Relaxed structures from a DFT study of Ba on Hf's site next to interstitial H in HfO2 (P21/c)

They can include metastable forms, forms that only their symmetry keeps from distorting, and reference structures, such as a clean host or a free molecule. Many lattices were held, and may come from another functional. Learned potentials proposed many of the starting structures, and made any amorphous part.

A supercell with the defect (1 Ba, 1 H, 31 Hf and 64 O atoms, charge -1), relaxed in HSE06:
97
Lattice="1.7293 0 -10.4475 9.3624 0 5.2101 -5.1136 -10.3633 0.0068" pbc="T T T"
O -1.293 -8.61 -9.625
Hf 0.608 -2.262 -9.283
Hf -2.463 -10.097 -8.917
O -0.754 -5.966 -8.7
O 4.218 -0.928 -8.604
O 1.059 -8.945 -7.967
O 1.105 -3.823 -7.897
O 1.523 -6.474 -7.726
O 1.54 -1.286 -7.682
O -1.76 -9.473 -7.027
O 3.388 -4.306 -7.02
Hf 5.041 -0.199 -6.752
Hf -0.052 -5.377 -6.742
Hf 5.129 -5.36 -6.748
Ba 7.52 -2.673 -6.478
Hf 2.205 -7.954 -6.348
Hf 2.197 -2.821 -6.277
O -1.18 -6.947 -6.092
O 3.922 -6.867 -6.014
O 3.887 -1.729 -6.023
O 9.219 -1.296 -5.663
O 5.775 -9.074 -5.352
O 0.657 -9.041 -5.385
O 0.589 -3.919 -5.319
O 5.648 -4.031 -5.193
O 6.272 -6.475 -5.121
O 1.115 -6.411 -5.136
O 1.083 -1.26 -5.092
O 6.056 -1.109 -5.032
O 2.962 -8.664 -4.46
O -2.16 -8.665 -4.438
O 2.897 -3.456 -4.407
Hf -0.426 -7.583 -4.187
Hf 4.649 -7.552 -4.169
Hf -0.49 -2.375 -4.105
Hf 4.661 -2.392 -4.146
O 8.062 -3.322 -4.026
Hf -3.332 -10.156 -3.698
Hf 1.765 -10.12 -3.699
Hf 1.748 -4.974 -3.703
Hf 6.792 -5.02 -3.661
H 7.673 -2.522 -3.633
O -1.555 -6.07 -3.534
O 3.474 -6.054 -3.419
O 3.463 -0.899 -3.4
O 8.53 -0.939 -3.282
O 0.193 -9.06 -2.746
O 5.291 -9.012 -2.732
O 0.178 -3.862 -2.713
O 5.288 -3.842 -2.681
O 0.713 -6.562 -2.534
O 5.78 -6.507 -2.52
O 5.801 -1.37 -2.492
O 0.645 -1.339 -2.505
O -2.622 -9.544 -1.793
O 2.511 -9.459 -1.814
O 2.478 -4.327 -1.812
O 7.545 -4.389 -1.706
Hf -0.864 -5.449 -1.568
Hf 4.194 -5.386 -1.528
Hf 4.23 -0.249 -1.542
Hf 9.305 -0.219 -1.494
Hf -3.745 -7.979 -1.098
Hf 1.326 -7.997 -1.088
Hf 6.426 -7.989 -1.095
Hf 1.308 -2.805 -1.088
Hf 6.4 -2.824 -1.04
O -1.96 -7.045 -0.86
O 3.029 -6.886 -0.797
O 3.054 -1.758 -0.825
O 8.119 -1.704 -0.732
O -0.226 -9.121 -0.121
O 4.882 -9.109 -0.12
O -0.331 -3.872 -0.118
O 4.862 -3.944 -0.143
O 5.346 -6.469 0.087
O 0.26 -6.418 0.112
O 5.345 -1.273 0.071
O 0.457 -1.252 0.158
O 2.104 -8.681 0.755
O 2.027 -3.491 0.773
O 7.128 -3.443 0.889
Hf 3.769 -7.556 1.078
Hf -1.318 -7.521 1.082
Hf 3.741 -2.38 1.068
Hf 0.851 -10.13 1.506
Hf 6.01 -5.04 1.507
Hf 0.902 -4.977 1.554
O 2.559 -6.113 1.834
O 7.63 -0.956 1.915
O 4.319 -3.974 2.324
O 4.489 -9.02 2.456
O 4.737 -1.117 2.51
O 4.9 -6.567 2.697
O 1.667 -9.404 3.334
O 6.721 -4.736 3.396
Hf 8.514 -0.118 3.663

A supercell with the defect (1 Ba, 1 H, 31 Hf and 64 O atoms, charge -1), relaxed in PBEsol:
97
Lattice="1.7293 0 -10.4475 9.3624 0 5.2101 -5.1136 -10.3633 0.0068" pbc="T T T"
O -1.317 -8.578 -9.601
Hf 0.629 -2.306 -9.304
Hf -2.478 -10.086 -8.906
O -0.743 -5.941 -8.714
O 4.241 -0.885 -8.62
O 1.047 -8.947 -7.946
O 1.093 -3.829 -7.895
O 1.533 -6.485 -7.733
O 1.557 -1.297 -7.696
O -1.785 -9.494 -6.987
O 3.369 -4.342 -6.992
Hf 5.041 -0.19 -6.758
Hf -0.045 -5.385 -6.739
Hf 5.129 -5.375 -6.747
Ba 7.41 -2.679 -6.417
Hf 2.192 -7.969 -6.34
Hf 2.194 -2.823 -6.283
O -1.173 -6.967 -6.103
O 3.938 -6.918 -6.056
O 3.912 -1.762 -6.051
O 0.635 -9.037 -5.363
O 5.737 -9.087 -5.34
O 0.583 -3.925 -5.312
O 5.612 -4.048 -5.165
O 6.273 -6.473 -5.126
O 1.124 -6.409 -5.144
O 1.101 -1.252 -5.118
O 6.039 -1.085 -5.025
O -2.187 -8.621 -4.403
O 2.924 -8.606 -4.414
O 2.874 -3.42 -4.378
Hf -0.431 -7.566 -4.175
Hf 4.649 -7.542 -4.164
Hf -0.472 -2.365 -4.121
Hf 4.649 -2.384 -4.131
O 8.044 -3.289 -3.968
Hf -3.347 -10.152 -3.698
Hf 1.739 -10.095 -3.695
Hf 1.736 -4.964 -3.698
Hf 6.787 -5.017 -3.647
H 7.675 -2.446 -3.597
O -1.543 -6.019 -3.549
O 8.596 -0.862 -3.452
O 3.488 -6.012 -3.444
O 3.476 -0.862 -3.42
O 0.172 -9.04 -2.722
O 5.269 -9.001 -2.715
O 0.167 -3.844 -2.702
O 5.276 -3.831 -2.661
O 0.718 -6.556 -2.536
O 5.781 -6.508 -2.523
O 5.821 -1.365 -2.505
O 0.689 -1.334 -2.53
O -2.637 -9.559 -1.768
O 2.483 -9.516 -1.778
O 2.459 -4.342 -1.779
O 7.523 -4.433 -1.675
Hf -0.865 -5.44 -1.558
Hf 4.195 -5.384 -1.521
Hf 4.23 -0.246 -1.537
Hf 9.323 -0.222 -1.525
Hf -3.759 -7.985 -1.092
Hf 1.312 -7.997 -1.077
Hf 6.413 -7.983 -1.084
Hf 1.289 -2.8 -1.084
Hf 6.402 -2.826 -1.048
O -1.963 -7.049 -0.873
O 3.049 -6.925 -0.829
O 3.065 -1.779 -0.847
O 8.169 -1.764 -0.83
O -0.247 -9.128 -0.105
O 4.861 -9.121 -0.115
O -0.272 -3.948 -0.07
O 4.853 -3.941 -0.124
O 5.353 -6.455 0.084
O 0.273 -6.445 0.106
O 5.366 -1.265 0.057
O 0.486 -1.211 0.171
O 2.063 -8.619 0.814
O 2.017 -3.447 0.813
O 7.121 -3.396 0.901
Hf 3.781 -7.553 1.08
Hf -1.313 -7.521 1.084
Hf 3.748 -2.372 1.067
Hf 0.854 -10.137 1.502
Hf 0.902 -4.982 1.547
Hf 6.007 -5.012 1.514
O 2.589 -6.08 1.803
O 7.711 -0.85 1.794
O 4.306 -3.967 2.34
O 4.472 -9.018 2.473
O 4.75 -1.127 2.498
O 4.919 -6.565 2.693
O 1.607 -9.543 3.44
O 6.717 -4.705 3.417
Hf 8.529 -0.153 3.659
O 7.734 -1.716 4.496

A supercell with the defect (1 Ba, 1 H, 31 Hf and 64 O atoms, charge -1), relaxed in RPBE:
97
Lattice="1.7293 0 -10.4475 9.3624 0 5.2101 -5.1136 -10.3633 0.0068" pbc="T T T"
O -1.35 -8.523 -9.555
Hf 0.638 -2.324 -9.324
Hf -2.487 -10.07 -8.892
O -0.713 -5.896 -8.756
O 4.269 -0.821 -8.664
O 1.039 -8.951 -7.932
O 1.079 -3.821 -7.888
O 1.546 -6.495 -7.738
O 1.572 -1.305 -7.713
O 3.286 -9.657 -6.913
O -1.823 -9.536 -6.927
O 3.341 -4.39 -6.944
Hf 5.044 -0.184 -6.758
Hf -0.043 -5.378 -6.74
Hf 5.139 -5.359 -6.746
Ba 7.448 -2.643 -6.413
Hf 2.196 -7.973 -6.332
Hf 2.195 -2.817 -6.284
O -1.149 -6.999 -6.139
O 3.971 -6.97 -6.109
O 3.943 -1.805 -6.096
O 5.716 -9.081 -5.327
O 0.616 -9.038 -5.348
O 0.57 -3.928 -5.303
O 1.141 -6.406 -5.153
O 5.624 -4.033 -5.167
O 6.283 -6.458 -5.136
O 1.116 -1.245 -5.137
O 6.053 -1.086 -5.037
O 2.888 -8.547 -4.363
O -2.224 -8.561 -4.35
O 2.849 -3.378 -4.338
Hf -0.437 -7.561 -4.169
Hf 4.646 -7.539 -4.165
Hf -0.469 -2.366 -4.122
Hf 4.653 -2.389 -4.138
O 8.035 -3.257 -3.933
Hf -3.349 -10.155 -3.699
Hf 1.735 -10.096 -3.698
Hf 1.731 -4.963 -3.694
Hf 6.794 -5.02 -3.65
O -1.519 -5.96 -3.584
H 7.635 -2.435 -3.582
O 8.645 -0.809 -3.556
O 3.511 -5.965 -3.48
O 3.51 -0.813 -3.465
O 0.155 -9.034 -2.71
O 5.245 -8.988 -2.7
O 0.148 -3.84 -2.693
O 5.263 -3.827 -2.655
O 0.729 -1.332 -2.554
O 0.727 -6.558 -2.54
O 5.792 -6.51 -2.531
O 5.844 -1.37 -2.517
O -2.667 -9.595 -1.728
O 2.456 -9.568 -1.742
O 2.421 -4.374 -1.731
O 7.501 -4.467 -1.64
Hf -0.873 -5.436 -1.55
Hf 4.186 -5.375 -1.518
Hf 4.222 -0.244 -1.539
Hf 9.329 -0.218 -1.538
Hf 1.308 -7.997 -1.074
Hf 6.41 -7.968 -1.075
Hf 1.255 -2.788 -1.082
Hf 6.403 -2.823 -1.046
O -1.933 -7.097 -0.911
O 3.076 -6.975 -0.871
O 3.073 -1.814 -0.884
O 8.197 -1.804 -0.879
O -0.265 -9.14 -0.091
O 4.843 -9.127 -0.106
O 4.835 -3.939 -0.109
O -0.266 -4.004 -0.038
O 5.378 -1.26 0.047
O 0.29 -6.461 0.101
O 5.361 -6.44 0.081
O 0.481 -1.164 0.165
O 2.026 -8.576 0.873
O 1.971 -3.386 0.869
O 7.094 -3.35 0.943
Hf 3.783 -7.562 1.08
Hf -1.308 -7.53 1.085
Hf 3.738 -2.374 1.066
Hf 0.857 -10.153 1.505
Hf 6.007 -5.006 1.526
Hf 0.905 -4.995 1.552
O 7.751 -0.796 1.745
O 2.631 -6.03 1.755
O 4.302 -3.943 2.37
O 4.446 -9.026 2.491
O 4.755 -1.145 2.491
O 4.932 -6.574 2.681
O 6.68 -4.739 3.47
Hf 8.534 -0.166 3.673
Hf 5.601 -7.98 4.12
O 7.908 -1.92 4.336

A supercell with the defect (1 Ba, 1 H, 31 Hf and 64 O atoms, charge -1), relaxed in r2SCAN:
97
Lattice="1.7293 0 -10.4475 9.3624 0 5.2101 -5.1136 -10.3633 0.0068" pbc="T T T"
O -1.32 -8.576 -9.597
Hf 0.626 -2.302 -9.301
Hf -2.475 -10.091 -8.905
O -0.741 -5.937 -8.721
O 4.244 -0.882 -8.622
O 1.045 -8.943 -7.949
O 1.093 -3.826 -7.896
O 1.532 -6.481 -7.732
O 1.556 -1.297 -7.693
O -1.788 -9.498 -6.982
O 3.366 -4.342 -6.989
Hf 5.041 -0.186 -6.757
Hf -0.048 -5.378 -6.74
Hf 5.126 -5.37 -6.748
Ba 7.423 -2.671 -6.425
Hf 2.191 -7.962 -6.34
Hf 2.195 -2.818 -6.282
O -1.169 -6.968 -6.109
O 3.941 -6.921 -6.059
O 3.916 -1.765 -6.055
O 0.633 -9.033 -5.365
O 5.737 -9.088 -5.342
O 0.582 -3.923 -5.313
O 5.613 -4.05 -5.166
O 6.274 -6.476 -5.125
O 1.125 -6.408 -5.143
O 1.101 -1.252 -5.116
O 6.038 -1.083 -5.022
O -2.19 -8.619 -4.399
O 2.919 -8.601 -4.41
O 2.872 -3.418 -4.375
Hf -0.434 -7.57 -4.176
Hf 4.645 -7.548 -4.165
Hf -0.475 -2.37 -4.121
Hf 4.647 -2.389 -4.133
O 8.044 -3.293 -3.964
Hf -3.344 -10.157 -3.698
Hf 1.742 -10.098 -3.695
Hf 1.739 -4.968 -3.697
O -1.54 -6.018 -3.555
Hf 6.786 -5.026 -3.648
H 7.647 -2.483 -3.6
O 8.606 -0.848 -3.459
O 3.491 -6.011 -3.447
O 3.48 -0.861 -3.424
O 0.171 -9.041 -2.724
O 5.27 -9 -2.717
O 0.165 -3.845 -2.702
O 5.277 -3.832 -2.664
O 0.719 -6.554 -2.533
O 5.781 -6.508 -2.521
O 5.823 -1.365 -2.503
O 0.689 -1.332 -2.528
O -2.64 -9.562 -1.765
O 2.48 -9.516 -1.775
O 2.456 -4.343 -1.777
O 7.52 -4.434 -1.671
Hf -0.865 -5.437 -1.556
Hf 4.192 -5.378 -1.521
Hf 4.229 -0.242 -1.538
Hf 9.32 -0.215 -1.525
Hf -3.755 -7.981 -1.092
Hf 1.315 -7.991 -1.077
Hf 6.416 -7.979 -1.084
Hf 1.29 -2.794 -1.082
Hf 6.403 -2.822 -1.046
O -1.957 -7.056 -0.878
O 3.051 -6.925 -0.831
O 3.068 -1.779 -0.849
O 8.171 -1.766 -0.833
O -0.247 -9.127 -0.106
O 4.86 -9.119 -0.117
O -0.274 -3.948 -0.071
O 4.853 -3.939 -0.127
O 5.354 -6.455 0.086
O 0.274 -6.446 0.108
O 5.367 -1.265 0.056
O 0.492 -1.217 0.181
O 2.061 -8.618 0.817
O 2.018 -3.451 0.813
O 7.117 -3.393 0.909
Hf 3.779 -7.557 1.079
Hf -1.315 -7.525 1.084
Hf 3.744 -2.376 1.066
Hf 0.854 -10.14 1.501
Hf 0.903 -4.985 1.547
Hf 6.01 -5.018 1.516
O 2.59 -6.081 1.801
O 7.71 -0.849 1.791
O 4.305 -3.97 2.339
O 4.471 -9.02 2.47
O 4.747 -1.121 2.494
O 4.918 -6.567 2.693
O 1.6 -9.545 3.444
O 6.715 -4.716 3.422
Hf 8.524 -0.142 3.654
O 7.749 -1.709 4.496
